Relaxed point defects in Ba3Al2P4 (Pnma)

Each is one defect in a periodic cell, named by the atoms that it adds and removes. Nearby atoms may have rearranged, and its site needn't be the most stable one. Unless it was free, the lattice is the bulk crystal's, which may come from another functional.

Ba in place of one P atom (Al16Ba25P31, charge +5), relaxed in r2SCAN:
72
Lattice="7.305 11.5999 0 7.305 -11.5999 0 7.305 0 -11.647" pbc="T T T"
P 12.317 -2.92 -11.309
P 19.621 -2.884 -11.305
Al 15.014 -10.142 -11.234
Al 15.012 -7.257 -11.235
P 15.683 -5.147 -10.331
P 8.381 -0.652 -10.33
P 15.484 -0.433 -10.205
Ba 11.313 0.668 -10.153
Ba 11.314 5.132 -10.153
P 15.46 6.222 -10.191
Ba 11.518 -6.721 -9.995
Ba 18.828 0.919 -9.997
P 13.944 -8.7 -9.679
Ba 10.167 -2.953 -8.977
Ba 17.475 -2.85 -8.972
Ba 14.269 2.908 -8.885
Ba 13.826 -3.005 -8.505
Ba 13.829 8.802 -8.499
P 10.643 2.902 -8.006
P 17.336 2.9 -7.71
Ba 7.931 0.947 -7.49
Ba 7.935 4.852 -7.492
P 11.988 -5.193 -7.161
P 12.117 -0.678 -7.203
P 12.128 6.474 -7.192
P 11.975 10.99 -7.164
Ba 15.476 0.31 -6.992
Ba 15.483 5.481 -6.984
Al 11.505 1.428 -6.336
Al 11.509 4.367 -6.332
Al 11.34 -10.138 -6.221
Al 11.348 -7.265 -6.221
P 8.752 -2.927 -6.127
P 16.051 -2.878 -6.129
P 13.351 2.892 -5.657
P 5.84 2.893 -5.594
Al 10.584 -1.435 -5.474
Al 10.577 7.228 -5.474
Al 10.601 -4.324 -5.371
Al 10.595 10.118 -5.374
P 9.921 0.694 -4.622
P 9.914 5.1 -4.625
P 9.957 -10.987 -4.412
P 9.958 -6.418 -4.414
Ba 14.057 -4.891 -4.253
Ba 6.748 -0.906 -4.256
Ba 6.719 -4.852 -4.043
Ba 14.032 -0.942 -4.034
P 4.326 -2.936 -3.889
P 11.643 -2.869 -3.89
Ba 8.02 2.898 -3.357
Ba 8.04 -8.698 -3.081
Ba 4.319 2.897 -2.751
Ba 11.687 2.897 -2.839
P 7.929 -2.824 -1.86
P 7.935 8.625 -1.849
Ba 10.468 -0.932 -1.724
Ba 10.474 6.724 -1.719
Ba 10.335 -4.837 -1.645
Ba 3.031 -0.966 -1.644
P 6.095 0.649 -1.372
P 6.092 5.154 -1.38
P 6.155 -6.458 -1.277
P 13.453 0.658 -1.268
Al 6.844 -4.352 -0.386
Al 6.759 -1.461 -0.363
Al 6.755 7.261 -0.362
Al 6.841 10.153 -0.381
P 2.223 2.905 -0.299
P 9.415 2.905 -0.301
Al 7.893 1.182 -0.115
Al 7.884 4.617 -0.118

Ba in place of one P atom (Al16Ba25P31, charge -1), relaxed in r2SCAN:
72
Lattice="7.305 11.5999 0 7.305 -11.5999 0 7.305 0 -11.647" pbc="T T T"
Al 14.794 1.323 -11.615
Al 15.128 4.537 -11.469
Al 15.116 -10.072 -11.273
P 12.353 -2.98 -11.274
P 19.693 -2.81 -11.277
Al 15.055 -7.22 -11.236
Ba 17.498 2.498 -10.913
P 15.733 -5.127 -10.352
P 15.67 -0.598 -10.42
P 8.361 -0.585 -10.319
P 15.686 6.615 -10.341
Ba 11.585 0.934 -10.028
Ba 11.617 4.89 -10.039
Ba 11.752 -6.344 -9.935
Ba 19.626 0.309 -9.87
P 14.211 2.916 -9.913
P 13.952 -8.663 -9.715
Ba 17.509 -2.847 -8.952
Ba 10.227 -2.815 -8.925
Ba 13.911 -2.823 -8.526
Ba 13.902 8.582 -8.467
P 10.427 -8.723 -7.81
P 10.353 2.917 -7.808
Ba 15.262 4.835 -7.587
Ba 15.265 0.903 -7.541
Ba 7.95 0.941 -7.371
Ba 7.931 4.921 -7.438
P 12.112 -5.097 -7.07
P 12.06 -0.624 -7.123
P 12.039 6.437 -7.124
P 12.109 10.847 -6.974
Al 11.429 -10.193 -6.222
Al 11.431 -7.235 -6.248
Al 11.384 1.466 -6.235
Al 11.369 4.356 -6.222
P 8.734 -2.889 -6.123
P 16.024 -2.912 -6.132
P 5.91 2.897 -5.499
P 13.156 2.915 -5.458
Al 10.524 -4.332 -5.392
Al 10.527 -1.428 -5.396
Al 10.51 7.232 -5.39
Al 10.51 10.11 -5.342
P 9.842 -6.456 -4.562
P 9.821 -10.946 -4.545
P 9.828 0.68 -4.534
P 9.805 5.13 -4.524
Ba 6.694 -4.952 -4.216
Ba 14.019 -4.879 -4.22
Ba 6.708 -0.936 -4.201
Ba 14.011 -0.866 -4.233
P 11.602 -2.88 -3.87
P 4.285 -2.95 -3.83
Ba 7.98 -8.705 -3.106
Ba 8 2.922 -3.025
Ba 4.348 2.929 -2.759
Ba 11.566 2.863 -2.737
P 7.88 -2.93 -1.979
P 7.891 8.707 -2.004
Ba 2.975 -0.918 -1.666
Ba 10.362 -4.858 -1.638
Ba 10.333 -0.926 -1.589
Ba 10.315 6.704 -1.586
P 5.839 0.481 -1.399
P 6.159 -6.492 -1.287
P 13.565 0.699 -1.327
P 6.068 5.258 -1.348
Al 6.915 10.176 -0.47
Al 6.862 -4.383 -0.426
Al 6.782 -1.506 -0.441
Al 6.825 7.32 -0.414
P 2.275 2.97 -0.332

Ba in place of one P atom (Al16Ba25P31, charge +2, atomic moments summing to 0.3 μB), relaxed in r2SCAN:
72
Lattice="7.305 11.5999 0 7.305 -11.5999 0 7.305 0 -11.647" pbc="T T T"
P 12.392 -3.014 -11.278
P 19.611 -2.878 -11.288
Ba 14.971 -0.343 -11.297
Al 14.998 4.298 -11.251
Al 15.111 -10.083 -11.243
Al 15.135 -7.191 -11.236
P 15.814 -5.103 -10.283
P 8.335 -0.625 -10.306
P 15.586 6.407 -10.287
Ba 11.695 -6.629 -10.081
Ba 19.293 0.712 -9.994
Ba 11.436 0.958 -10.042
Ba 11.647 4.928 -9.963
Al 16.402 2.211 -9.85
P 14.068 -8.639 -9.696
P 14.098 2.744 -9.677
Ba 10.229 -2.909 -8.993
Ba 17.581 -2.882 -8.762
Ba 13.911 8.643 -8.526
Ba 13.873 -3.026 -8.342
P 17.689 2.861 -7.902
P 10.372 2.951 -7.763
Ba 7.982 0.956 -7.466
Ba 15.185 4.835 -7.421
Ba 7.936 4.895 -7.402
Ba 15.154 0.786 -7.289
P 12.08 -5.183 -7.151
P 12.057 -0.648 -7.18
P 12.103 10.883 -7.064
P 12.091 6.49 -6.987
Al 11.391 -10.2 -6.286
Al 11.397 -7.242 -6.276
P 8.764 -2.909 -6.181
Al 11.433 1.461 -6.25
Al 11.412 4.36 -6.16
P 16.109 -2.926 -5.966
P 5.871 2.875 -5.575
Al 10.533 -4.385 -5.476
Al 10.559 -1.464 -5.47
P 13.206 2.892 -5.487
Al 10.562 7.197 -5.258
Al 10.564 10.208 -5.317
P 9.765 -10.88 -4.624
P 9.838 -6.469 -4.583
Ba 6.853 -0.794 -4.479
P 9.91 0.653 -4.533
P 9.844 5.101 -4.436
Ba 6.815 -4.837 -4.192
Ba 14.042 -0.941 -4.23
Ba 14.042 -4.983 -4.148
P 11.648 -2.964 -3.958
P 4.331 -2.805 -3.67
Ba 8.012 -8.631 -3.117
Ba 7.976 2.814 -3.003
Ba 4.329 2.875 -2.802
Ba 11.724 2.957 -2.682
P 7.96 -2.784 -1.931
Ba 10.704 -0.989 -1.867
P 7.863 8.624 -1.919
Al 5.697 -2.092 -1.721
Ba 2.612 -0.648 -1.691
P 5.614 0.289 -1.745
Ba 10.341 -4.94 -1.636
Ba 10.3 6.663 -1.506
P 6.348 -6.377 -1.319
P 13.639 0.633 -1.347
P 6.133 5.085 -1.273
Al 6.797 7.2 -0.375
Al 6.846 10.097 -0.382
Al 7.001 -4.305 -0.332
P 2.294 2.946 -0.333
P 9.693 3.114 -0.308

Ba in place of one P atom (Al16Ba25P31, charge +4, atomic moments summing to 0.3 μB), relaxed in r2SCAN:
72
Lattice="7.305 11.5999 0 7.305 -11.5999 0 7.305 0 -11.647" pbc="T T T"
Al 15.102 -10.071 -11.257
P 12.425 -2.975 -11.269
P 19.614 -2.893 -11.301
Al 14.984 4.28 -11.284
Al 15.126 -7.177 -11.23
Ba 14.805 -0.411 -11.226
P 15.807 -5.084 -10.265
P 8.321 -0.612 -10.309
P 15.612 6.366 -10.309
Ba 11.695 -6.623 -10.113
Ba 11.356 0.982 -10.055
Ba 19.305 0.715 -10.027
Ba 11.638 4.927 -9.968
Al 16.351 2.382 -9.788
P 14.054 -8.639 -9.704
P 14.088 2.723 -9.646
Ba 10.224 -2.904 -9.027
Ba 17.66 -2.999 -8.708
Ba 13.953 8.663 -8.556
Ba 13.848 -3.094 -8.293
P 17.677 2.82 -7.92
P 10.375 2.964 -7.763
Ba 7.971 0.961 -7.47
Ba 7.924 4.876 -7.402
Ba 15.19 4.919 -7.396
P 12.061 -5.208 -7.187
P 12.114 -0.62 -7.215
Ba 15.052 0.932 -7.113
P 12.099 10.877 -7.085
P 12.11 6.51 -6.982
Al 11.39 -10.231 -6.277
Al 11.412 -7.258 -6.275
Al 11.443 1.48 -6.257
P 8.784 -2.917 -6.2
Al 11.398 4.383 -6.163
P 16.111 -2.911 -5.989
P 5.861 2.858 -5.596
Al 10.54 -4.389 -5.489
Al 10.588 -1.47 -5.499
P 13.204 2.946 -5.475
Al 10.57 7.206 -5.251
Al 10.563 10.22 -5.328
P 9.769 -10.873 -4.615
P 9.85 -6.488 -4.616
P 9.933 0.644 -4.565
Ba 6.879 -0.811 -4.497
P 9.851 5.112 -4.423
Ba 6.823 -4.825 -4.17
Ba 14.062 -0.978 -4.193
Ba 14.056 -4.995 -4.149
P 11.663 -2.973 -3.987
P 4.33 -2.792 -3.67
Ba 8.009 -8.621 -3.083
Ba 7.964 2.777 -3.05
Ba 4.332 2.866 -2.806
Ba 11.737 2.945 -2.685
P 7.967 -2.765 -1.909
Ba 10.695 -0.993 -1.886
P 7.881 8.615 -1.909
Al 5.694 -2.105 -1.754
Ba 2.621 -0.637 -1.681
P 5.659 0.292 -1.742
Ba 10.353 -4.939 -1.646
Ba 10.326 6.682 -1.514
P 13.638 0.632 -1.353
P 6.334 -6.364 -1.312
P 6.148 5.065 -1.287
Al 6.807 7.187 -0.378
Al 6.844 10.092 -0.39
Al 7.009 -4.302 -0.327
P 2.289 2.971 -0.324
P 9.674 2.958 -0.276

Al in place of one P atom (Al17Ba24P31, charge -2), relaxed in r2SCAN:
72
Lattice="7.305 11.5999 0 7.305 -11.5999 0 7.305 0 -11.647" pbc="T T T"
P 12.357 -2.978 -11.313
P 19.664 -2.834 -11.315
Al 15.018 1.437 -11.289
Al 15.02 4.357 -11.284
Al 15.089 -10.151 -11.243
Al 15.085 -7.245 -11.242
P 15.736 -5.142 -10.333
P 8.432 -0.655 -10.334
P 15.631 -0.703 -10.319
P 15.63 6.497 -10.314
Ba 11.632 -6.67 -10.009
Ba 11.553 0.896 -10.036
Ba 18.956 0.868 -10.004
Ba 11.548 4.901 -10.039
P 14.035 -8.698 -9.695
P 13.933 2.897 -9.711
Ba 10.221 -2.929 -8.938
Ba 17.53 -2.867 -8.941
Ba 13.883 -2.916 -8.523
Ba 13.886 8.705 -8.528
P 10.296 2.9 -7.788
P 17.634 2.899 -7.76
Ba 15.18 0.92 -7.505
Ba 15.186 4.874 -7.501
Ba 7.881 0.906 -7.422
Ba 7.893 4.897 -7.42
P 12.068 -5.137 -7.088
P 12.068 -0.653 -7.133
P 12.068 6.455 -7.133
P 12.064 10.934 -7.085
Al 11.383 1.453 -6.258
Al 11.386 4.35 -6.257
Al 11.385 -10.148 -6.226
Al 11.389 -7.254 -6.229
P 8.723 -2.885 -6.135
P 16.028 -2.917 -6.137
P 13.22 2.905 -5.601
P 5.898 2.897 -5.519
Al 10.524 -4.334 -5.393
Al 10.524 -1.424 -5.406
Al 10.52 7.22 -5.407
Al 10.526 10.128 -5.393
P 9.832 0.673 -4.553
P 9.824 5.123 -4.554
P 9.847 -10.966 -4.511
P 9.846 -6.439 -4.513
Ba 6.744 -4.885 -4.213
Ba 14.008 -4.92 -4.187
Ba 6.707 -0.881 -4.192
Ba 14.056 -0.92 -4.211
P 4.295 -2.935 -3.868
P 11.6 -2.872 -3.868
Ba 8.016 -8.7 -3.125
Ba 7.963 2.901 -2.956
Ba 11.809 2.893 -2.786
Ba 4.367 2.898 -2.737
P 7.93 -2.862 -1.955
P 7.934 8.662 -1.952
Ba 10.374 -4.837 -1.621
Ba 3.064 -0.962 -1.624
Ba 10.319 -0.782 -1.59
Ba 10.336 6.583 -1.59
P 6.283 -6.437 -1.332
P 6.07 0.595 -1.296
P 13.587 0.635 -1.329
P 6.081 5.202 -1.299
Al 6.903 -4.348 -0.415
Al 6.815 -1.47 -0.396
Al 6.822 7.267 -0.396
Al 6.901 10.146 -0.417
P 2.26 2.905 -0.338
Al 9.76 2.899 -0.32

Al in place of one P atom (Al17Ba24P31, charge -1, atomic moments summing to 0.3 μB), relaxed in r2SCAN:
72
Lattice="7.305 11.5999 0 7.305 -11.5999 0 7.305 0 -11.647" pbc="T T T"
P 12.352 -2.979 -11.313
P 19.659 -2.832 -11.314
Al 14.963 1.41 -11.302
Al 14.961 4.384 -11.3
Al 15.085 -10.149 -11.243
Al 15.081 -7.251 -11.243
P 15.721 -5.148 -10.331
P 8.42 -0.653 -10.334
P 15.632 -0.698 -10.323
P 15.631 6.49 -10.318
Ba 11.669 -6.634 -10.012
Ba 18.983 0.836 -10.008
Ba 11.542 0.898 -10.027
Ba 11.536 4.897 -10.028
P 14.027 -8.7 -9.692
P 13.955 2.895 -9.713
Ba 10.225 -2.924 -8.939
Ba 17.531 -2.876 -8.939
Ba 13.875 -2.901 -8.523
Ba 13.875 8.693 -8.525
P 10.31 2.9 -7.779
P 17.655 2.9 -7.794
Ba 15.196 0.918 -7.498
Ba 15.2 4.876 -7.496
Ba 7.899 0.902 -7.419
Ba 7.904 4.897 -7.417
P 12.083 -5.14 -7.092
P 12.058 -0.652 -7.131
P 12.061 6.452 -7.128
P 12.076 10.937 -7.096
Al 11.395 -10.15 -6.237
Al 11.398 -7.251 -6.238
Al 11.39 1.45 -6.248
Al 11.394 4.349 -6.248
P 8.726 -2.885 -6.136
P 16.031 -2.912 -6.136
P 13.222 2.898 -5.57
P 5.903 2.896 -5.5
Al 10.528 -4.336 -5.399
Al 10.528 -1.432 -5.399
Al 10.523 7.228 -5.4
Al 10.532 10.132 -5.398
P 9.849 -10.957 -4.531
P 9.844 -6.446 -4.534
P 9.846 0.673 -4.53
P 9.84 5.123 -4.534
Ba 6.738 -4.887 -4.216
Ba 14.015 -4.91 -4.192
Ba 6.712 -0.89 -4.194
Ba 14.046 -0.914 -4.212
P 4.296 -2.923 -3.864
P 11.601 -2.881 -3.865
Ba 8.038 -8.698 -3.13
Ba 7.987 2.901 -2.98
Ba 11.778 2.897 -2.795
Ba 4.364 2.899 -2.731
P 7.928 -2.871 -1.954
P 7.932 8.671 -1.951
Ba 10.363 -4.855 -1.63
Ba 3.051 -0.943 -1.633
Ba 10.337 -0.823 -1.58
Ba 10.353 6.624 -1.58
P 6.277 -6.448 -1.336
P 6.06 0.59 -1.305
P 13.578 0.648 -1.332
P 6.066 5.207 -1.308
Al 6.896 -4.354 -0.419
Al 6.815 -1.478 -0.399
Al 6.822 7.275 -0.398
Al 6.893 10.153 -0.419
P 2.261 2.903 -0.331
Al 9.713 2.901 -0.289

Al in place of one Ba atom (Al17Ba23P32, charge +1), loosely relaxed in r2SCAN:
72
Lattice="7.305 11.5999 0 7.305 -11.5999 0 7.305 0 -11.647" pbc="T T T"
Al 15.062 -10.146 -11.301
Al 15.058 -7.254 -11.302
P 12.351 -3.033 -11.302
P 19.656 -2.776 -11.301
Al 14.978 1.447 -11.214
Al 14.976 4.353 -11.214
P 15.755 -5.136 -10.433
P 8.448 -0.667 -10.43
P 15.684 -0.658 -10.293
P 15.687 6.456 -10.292
Ba 11.506 -6.723 -10.053
Ba 18.813 0.921 -10.057
Ba 11.477 0.901 -10.038
Ba 11.474 4.896 -10.036
P 13.983 -8.7 -9.748
P 13.89 2.899 -9.634
Ba 10.229 -2.92 -8.969
Ba 17.532 -2.877 -8.971
Ba 13.868 -2.836 -8.543
Ba 13.866 8.629 -8.541
P 10.46 -8.696 -7.666
Ba 15.053 -6.493 -7.656
Ba 7.74 0.702 -7.665
P 10.033 2.902 -7.461
Ba 15.232 0.941 -7.446
Ba 15.229 4.862 -7.438
P 12.095 -5.092 -7.128
P 12.041 -0.593 -7.119
P 12.046 6.394 -7.115
P 12.084 10.896 -7.136
Al 11.521 -10.205 -6.218
Al 11.528 -7.19 -6.217
Al 11.415 1.444 -6.16
Al 11.42 4.355 -6.158
P 8.72 -2.853 -6.149
P 16.024 -2.946 -6.148
Al 10.476 -1.387 -5.463
P 6.234 2.897 -5.531
P 13.179 2.895 -5.465
Al 10.475 7.186 -5.463
Al 10.556 -4.289 -5.402
Al 10.56 10.087 -5.404
Al 8.746 2.9 -5.298
P 10.041 -10.97 -4.483
P 10.035 -6.433 -4.487
P 9.7 0.82 -4.509
P 9.702 4.978 -4.506
Ba 6.804 -4.862 -4.183
Ba 14.11 -0.94 -4.178
Ba 13.985 -5.008 -4.106
Ba 6.673 -0.791 -4.104
P 11.579 -2.755 -3.892
P 11.58 8.556 -3.893
Ba 8.114 -8.697 -3.127
Ba 4.773 2.899 -2.652
Ba 11.487 2.9 -2.65
P 7.923 -2.871 -1.942
P 7.923 8.677 -1.942
Ba 10.431 -4.819 -1.623
Ba 3.119 -0.972 -1.62
Ba 10.273 -0.816 -1.6
Ba 10.281 6.625 -1.599
P 6.199 -6.482 -1.361
P 13.501 0.685 -1.356
P 6.082 0.548 -1.151
P 6.084 5.255 -1.151
Al 6.862 -4.389 -0.458
Al 6.857 10.191 -0.458
Al 6.821 -1.511 -0.34
P 2.282 2.902 -0.347
Al 6.828 7.311 -0.34
P 9.455 2.903 -0.246

P in place of one Al atom (Al31Ba48P65, charge +2), relaxed in r2SCAN:
144
Lattice="0 11.5999 -11.647 0 11.5999 11.647 14.6101 11.5999 0" pbc="T T T"
P 8.407 18.042 -10.351
Ba 4.247 16.502 -9.985
Ba 10.225 20.276 -8.945
Ba 13.863 20.267 -8.495
P 3.004 14.477 -7.796
Ba 0.608 12.462 -7.362
Ba 7.883 16.489 -7.445
P 4.769 10.942 -7.129
P 4.753 18.037 -7.139
P 12.064 18.039 -7.133
P 12.08 22.545 -7.137
P 1.423 8.734 -6.166
Al 4.088 13.044 -6.24
Al 4.077 15.937 -6.243
Al 11.379 15.942 -6.238
Al 11.395 24.642 -6.249
P 8.736 20.296 -6.148
P 5.879 14.495 -5.509
P 13.208 26.096 -5.537
Al 3.231 10.168 -5.415
Al 3.227 18.841 -5.419
Al 10.534 18.847 -5.413
Al 10.537 21.75 -5.421
P 2.54 12.263 -4.527
P 2.533 16.743 -4.538
P 9.858 16.744 -4.518
P 9.856 23.855 -4.538
Ba 6.742 10.693 -4.21
Ba 6.744 18.304 -4.201
Ba 14.044 18.324 -4.211
Ba 6.754 22.287 -4.209
Ba 14.026 22.292 -4.177
Ba 14.038 29.896 -4.202
P 4.311 8.721 -3.889
P 4.31 20.291 -3.891
P 11.607 20.3 -3.88
Ba 0.71 14.502 -3.105
Ba 8.013 14.497 -3.112
Ba 8.021 26.1 -3.125
Ba 4.372 14.505 -2.705
Ba 11.65 14.52 -2.733
Ba 11.677 26.096 -2.722
P 0.66 8.699 -1.946
P 7.943 8.683 -1.948
P 0.668 20.309 -1.942
P 7.958 20.304 -1.947
Ba 3.139 22.291 -1.671
Ba 3.143 6.789 -1.65
Ba 3.073 10.73 -1.627
Ba 10.317 10.673 -1.631
Ba 3.095 18.294 -1.632
Ba 10.382 18.314 -1.633
Ba 10.39 22.302 -1.63
P 6.2 12.241 -1.312
P 13.506 16.733 -1.327
P 6.2 16.756 -1.304
P 13.499 23.845 -1.304
P 6.194 23.858 -1.312
P 13.495 28.361 -1.305
P 13.622 12.335 -1.167
Al 6.864 7.239 -0.405
Al 6.867 10.144 -0.412
Al 14.193 18.844 -0.427
Al 6.888 18.851 -0.411
Al 14.186 21.747 -0.412
Al 6.884 21.756 -0.416
Al 14.184 30.446 -0.413
Al 14.17 33.304 -0.439
P 2.073 2.66 -0.286
P 2.226 14.512 -0.324
P 9.538 14.483 -0.323
P 9.537 26.109 -0.339
Al 0.407 4.373 0.349
P 5.07 8.705 0.326
P 5.078 20.309 0.329
P 12.394 20.275 0.315
P 12.384 31.935 0.318
P 0.409 1.427 0.419
Al 7.721 13.045 0.41
Al 0.424 13.054 0.407
Al 7.731 15.944 0.407
Al 0.421 15.96 0.41
Al 7.745 24.656 0.398
Al 7.727 27.549 0.401
P 1.075 22.702 1.223
P 1.124 6.391 1.286
P 8.404 10.944 1.305
P 1.11 10.953 1.296
P 8.438 18.036 1.297
P 1.102 18.069 1.305
P 8.409 22.56 1.302
Ba 11.433 12.445 1.641
Ba 4.219 12.505 1.621
Ba 4.221 16.497 1.615
Ba 11.498 16.479 1.602
Ba 4.335 24.05 1.65
Ba 11.532 24.098 1.618
Ba 11.512 28.076 1.617
P 14.024 14.339 1.828
P 6.652 14.5 1.946
P 6.663 26.1 1.943
P 13.957 26.106 1.939
Ba 2.934 8.705 2.694
Ba 2.937 20.304 2.704
Ba 10.248 20.305 2.693
Ba 6.582 8.699 3.122
Ba 6.611 20.293 3.114
Ba 13.895 20.291 3.111
P 10.339 14.496 3.846
P 2.999 14.507 3.877
P 10.313 26.089 3.875
Ba 0.62 4.885 4.227
Ba 0.571 12.505 4.17
Ba 7.86 12.513 4.202
Ba 0.567 16.491 4.181
Ba 7.883 16.488 4.191
Ba 7.896 24.1 4.206
P 4.76 10.956 4.513
P 12.088 18.036 4.499
P 4.742 18.062 4.502
P 12.086 22.54 4.518
Al 4.069 13.052 5.406
Al 11.396 15.95 5.398
Al 4.066 15.961 5.409
Al 11.392 24.635 5.405
P 1.424 8.695 5.496
P 8.751 20.298 5.501
P 13.188 26.086 6.14
Al 3.236 10.144 6.22
P 5.858 14.511 6.162
Al 10.553 18.847 6.225
Al 3.23 18.875 6.222
Al 10.552 21.745 6.235
P 2.534 12.239 7.118
P 9.863 16.748 7.113
P 2.551 16.781 7.14
P 9.881 23.845 7.144
Ba 6.739 18.301 7.434
Ba 14.072 22.276 7.407
P 11.627 20.301 7.778
Ba 0.73 14.529 8.419
Ba 4.342 14.495 8.928
Ba 10.39 18.292 10.012
P 6.15 16.739 10.355
